Relaxed structures: P-3m1 La2O3(0001) on R-3m Ba3Nb2O8(0001)

7 cells of La2O3(0001) on 3 of Ba3Nb2O8(0001), with [1-540] along [10-10]; the film is strained by +0.2% and +0.2% in the plane and −0.1% along its normal. The learned potential PET-MAD placed the film on the substrate, for up to three pairs of terminations. DFT then relaxed up to 6 Å on each side of the interface, with the rest of the substrate held and the rest of the film rigid, and the same atoms of each slab alone.

The interface (27 Ba, 42 La, 18 Nb and 135 O atoms), relaxed in r2SCAN+rVV10:
222
Lattice="0 10.4028 0 -9.0091 -5.2014 0 0 0 51.84" pbc="T T F"
Ba -6.009 -0.001 6.581
Ba -0.003 -0.001 6.581
Ba -3.006 5.2 6.581
O -7.261 -2.261 7.183
O -3.414 0.047 7.159
O -7.341 2.223 7.173
O -1.335 2.223 7.173
O -4.258 2.94 7.183
O -6.417 5.249 7.159
O -0.411 5.249 7.159
O -4.338 7.424 7.173
O -1.255 8.142 7.183
Nb -3.003 1.732 7.793
Nb -6.006 6.933 7.793
Nb 0 6.933 7.793
O -5.997 -0.011 9.015
O -9.001 5.19 9.015
O -2.994 5.19 9.015
Ba -3.01 -1.724 9.231
Ba -6.013 3.478 9.231
Ba -0.007 3.478 9.231
O -9.002 1.703 9.639
O -2.996 1.703 9.639
O -5.999 6.904 9.639
Nb -6.006 0 10.862
Nb 0 0 10.862
Nb -3.003 5.202 10.862
O -7.514 -0.871 11.476
O -4.498 -0.871 11.476
O -1.508 -0.871 11.476
O -6.006 1.741 11.476
O 0 1.741 11.476
O -7.501 4.331 11.476
O -4.511 4.331 11.476
O -1.495 4.331 11.476
O -3.003 6.943 11.476
Ba -6.006 -3.468 12.173
Ba -3.003 1.734 12.173
Ba 0 6.935 12.173
Ba -3.003 -1.734 13.567
Ba -6.006 3.468 13.567
Ba 0 3.468 13.567
O -7.501 -4.331 14.264
O -6.006 -1.741 14.264
O -7.514 0.871 14.264
O -4.498 0.871 14.264
O -1.508 0.871 14.264
O -3.003 3.46 14.264
O -4.511 6.072 14.264
O -1.495 6.072 14.264
O 0 8.662 14.264
Nb -6.006 0 14.889
Nb 0 0 14.889
Nb -3.003 5.201 14.889
O -3.003 -1.734 16.128
O -6.006 3.468 16.128
O 0 3.468 16.128
Ba -6.006 -3.468 16.428
Ba -3.003 1.734 16.428
Ba 0 6.935 16.428
O -6.006 0 16.728
O 0 0 16.728
O -3.003 5.201 16.728
Nb -3.003 -1.734 17.968
Nb -6.006 3.468 17.968
Nb 0 3.468 17.968
O -7.501 -2.604 18.593
O -4.511 -2.604 18.593
O -3.003 0.007 18.593
O -7.514 2.597 18.593
O -4.498 2.597 18.593
O -1.508 2.597 18.593
O -6.006 5.209 18.593
O 0 5.209 18.593
O -1.495 7.798 18.593
Ba -6.006 0 19.289
Ba 0 0 19.289
Ba -3.003 5.201 19.289
Ba -6.006 -3.468 20.684
Ba -3.003 1.734 20.684
Ba 0 6.935 20.684
O -7.501 -0.863 21.38
O -4.511 -0.863 21.38
O -1.495 -0.863 21.38
O -6.006 1.726 21.38
O 0 1.726 21.38
O -7.514 4.338 21.38
O -4.498 4.338 21.38
O -1.508 4.338 21.38
O -3.003 6.928 21.38
Nb -9 -1.736 22.002
Nb -3.005 -1.725 22.002
Nb -6.012 3.461 22.003
O -6.524 -3.667 23.267
O -2.584 1.371 23.269
O -8.881 2.272 23.274
Ba -0.002 -0.001 23.462
Ba -3.008 5.201 23.512
Ba -6.014 0.016 23.696
O -3.124 -1.773 23.832
O -8.967 -1.606 23.832
O -5.897 3.358 23.832
Nb -2.721 1.644 25.094
Nb -6.225 6.733 25.092
Nb -0.061 7.224 25.098
O -2.981 3.417 25.438
O -4.558 6.079 25.44
O -1.463 6.106 25.43
O -6.268 -1.938 25.775
O -4.197 0.744 25.785
O -7.557 1.199 25.802
O -1.11 1.242 25.928
O -7.377 5.537 25.93
O -0.528 8.82 25.928
Ba -5.555 3.3 26.308
Ba -0.076 3.939 26.305
Ba -3.381 8.373 26.303
La -0.002 10.399 27.734
O -8.647 -2.86 28.485
O -2.218 -0.864 28.486
O -7.16 3.709 28.487
O -3.583 3.016 28.698
O -0.831 5.785 28.695
O -4.605 6.781 28.7
O -6.008 -0.008 28.99
La -6.465 -2.285 29.346
La -3.809 0.737 29.344
La -7.751 1.527 29.338
La -1.398 3.632 29.581
La -5.162 4.583 29.585
La -2.456 7.366 29.579
O -2.046 1.61 30.906
O -3.003 5.194 30.884
O -6.591 6.157 30.907
O -0.379 7.815 30.904
O -4.134 -1.469 30.962
O -8.213 -0.901 30.961
O -5.681 2.345 30.96
La -8.545 -2.985 32.405
La -2.162 -0.717 32.404
La -6.008 -0.007 32.383
La -7.319 3.677 32.404
La -3.486 2.945 32.467
La -0.816 5.901 32.466
La -4.712 6.736 32.467
O -0.003 10.394 33.04
O -6.44 -2.202 33.111
O -3.892 0.715 33.111
O -7.693 1.463 33.112
O -1.3 3.659 33.079
O -5.187 4.484 33.077
O -2.529 7.438 33.079
O -8.582 -2.98 34.873
O -2.147 -0.751 34.873
O -6.008 -0.008 34.873
O -3.434 2.964 34.873
O -7.295 3.707 34.873
O -0.86 5.936 34.873
O -4.721 6.679 34.873
La -6.437 -2.237 35.531
La -3.863 0.735 35.531
La -7.724 1.478 35.531
La -1.289 3.707 35.531
La -5.15 4.45 35.531
La -2.576 7.423 35.531
La -0.002 10.395 35.531
O -4.292 -1.494 37.02
O -8.153 -0.751 37.02
O -1.718 1.478 37.02
O -5.579 2.221 37.02
O -3.005 5.193 37.02
O -6.866 5.936 37.02
O -0.431 8.165 37.02
La -8.582 -2.98 38.51
La -2.147 -0.751 38.51
La -6.008 -0.008 38.51
La -3.434 2.964 38.51
La -7.295 3.707 38.51
La -0.86 5.936 38.51
La -4.721 6.679 38.51
O -6.437 -2.237 39.168
O -3.863 0.735 39.168
O -7.724 1.478 39.168
O -1.289 3.707 39.168
O -5.15 4.45 39.168
O -2.576 7.423 39.168
O -0.002 10.395 39.168
O -8.581 -2.98 40.931
O -2.146 -0.751 40.931
O -6.007 -0.008 40.931
O -3.433 2.964 40.931
O -7.294 3.707 40.931
O -0.859 5.936 40.931
O -4.72 6.68 40.931
La -6.44 -2.24 41.602
La -3.866 0.732 41.602
La -7.727 1.475 41.602
La -1.292 3.704 41.602
La -5.153 4.447 41.602
La -2.579 7.42 41.602
La -0.005 10.392 41.602
O -4.289 -1.488 43.093
O -8.15 -0.745 43.093
O -1.715 1.484 43.093
O -5.576 2.227 43.093
O -3.002 5.199 43.093
O -6.863 5.942 43.093
O -0.428 8.171 43.093
La -8.585 -2.987 44.623
La -2.151 -0.758 44.623
La -6.011 -0.015 44.623
La -3.438 2.957 44.623
La -7.298 3.7 44.623
La -0.864 5.929 44.623
La -4.724 6.672 44.623
O -6.438 -2.241 45.247
O -3.864 0.731 45.247
O -7.725 1.474 45.247
O -1.29 3.703 45.247
O -5.151 4.446 45.247
O -2.577 7.418 45.247
O -0.003 10.39 45.247

The strained slab of P-3m1 La2O3(0001) alone (42 La and 63 O atoms), relaxed in r2SCAN+rVV10:
105
Lattice="0 10.4028 0 -9.0091 -5.2014 0 0 0 30.24" pbc="T T F"
O -8.581 -2.986 6.942
O -2.146 -0.756 6.942
O -6.007 -0.013 6.942
O -3.433 2.959 6.942
O -7.294 3.702 6.942
O -0.859 5.931 6.942
O -4.72 6.674 6.942
La -6.436 -2.242 7.546
La -3.862 0.73 7.546
La -7.723 1.473 7.546
La -1.288 3.702 7.546
La -5.149 4.446 7.546
La -2.575 7.418 7.546
La -0.001 10.39 7.546
O -4.291 -1.501 9.051
O -8.152 -0.758 9.051
O -1.717 1.472 9.051
O -5.578 2.215 9.051
O -3.004 5.187 9.051
O -6.865 5.93 9.051
O -0.43 8.159 9.051
La -8.582 -2.987 10.534
La -2.147 -0.758 10.534
La -6.008 -0.015 10.534
La -3.434 2.957 10.534
La -7.295 3.7 10.534
La -0.86 5.929 10.534
La -4.721 6.673 10.534
O -6.437 -2.244 11.192
O -3.862 0.728 11.192
O -7.724 1.471 11.192
O -1.288 3.701 11.192
O -5.149 4.444 11.192
O -2.575 7.416 11.192
O -0.002 10.388 11.192
O -8.582 -2.987 12.975
O -2.147 -0.758 12.975
O -6.008 -0.015 12.975
O -3.434 2.957 12.975
O -7.295 3.7 12.975
O -0.86 5.929 12.975
O -4.721 6.672 12.975
La -6.437 -2.244 13.632
La -3.863 0.728 13.632
La -7.724 1.471 13.632
La -1.289 3.7 13.632
La -5.15 4.443 13.632
La -2.576 7.415 13.632
La -0.002 10.388 13.632
O -4.292 -1.501 15.122
O -8.153 -0.758 15.122
O -1.718 1.471 15.122
O -5.579 2.214 15.122
O -3.005 5.186 15.122
O -6.866 5.929 15.122
O -0.431 8.159 15.122
La -8.582 -2.987 16.611
La -2.147 -0.758 16.611
La -6.008 -0.015 16.611
La -3.434 2.957 16.611
La -7.295 3.7 16.611
La -0.86 5.929 16.611
La -4.721 6.672 16.611
O -6.437 -2.244 17.269
O -3.863 0.728 17.269
O -7.724 1.471 17.269
O -1.289 3.7 17.269
O -5.15 4.443 17.269
O -2.576 7.415 17.269
O -0.002 10.388 17.269
O -8.58 -2.987 19.033
O -2.145 -0.758 19.033
O -6.006 -0.015 19.033
O -3.432 2.957 19.033
O -7.293 3.7 19.033
O -0.858 5.929 19.033
O -4.719 6.673 19.033
La -6.439 -2.247 19.704
La -3.865 0.725 19.704
La -7.726 1.468 19.704
La -1.292 3.697 19.704
La -5.152 4.441 19.704
La -2.579 7.413 19.704
La -0.004 10.385 19.704
O -4.288 -1.496 21.194
O -8.149 -0.752 21.194
O -1.714 1.477 21.194
O -5.575 2.22 21.194
O -3.001 5.192 21.194
O -6.862 5.935 21.194
O -0.427 8.164 21.194
La -8.585 -2.994 22.725
La -2.15 -0.765 22.725
La -6.011 -0.022 22.725
La -3.437 2.95 22.725
La -7.298 3.693 22.725
La -0.863 5.922 22.725
La -4.724 6.665 22.725
O -6.438 -2.248 23.349
O -3.864 0.724 23.349
O -7.725 1.467 23.349
O -1.29 3.696 23.349
O -5.151 4.439 23.349
O -2.577 7.411 23.349
O -0.003 10.383 23.349
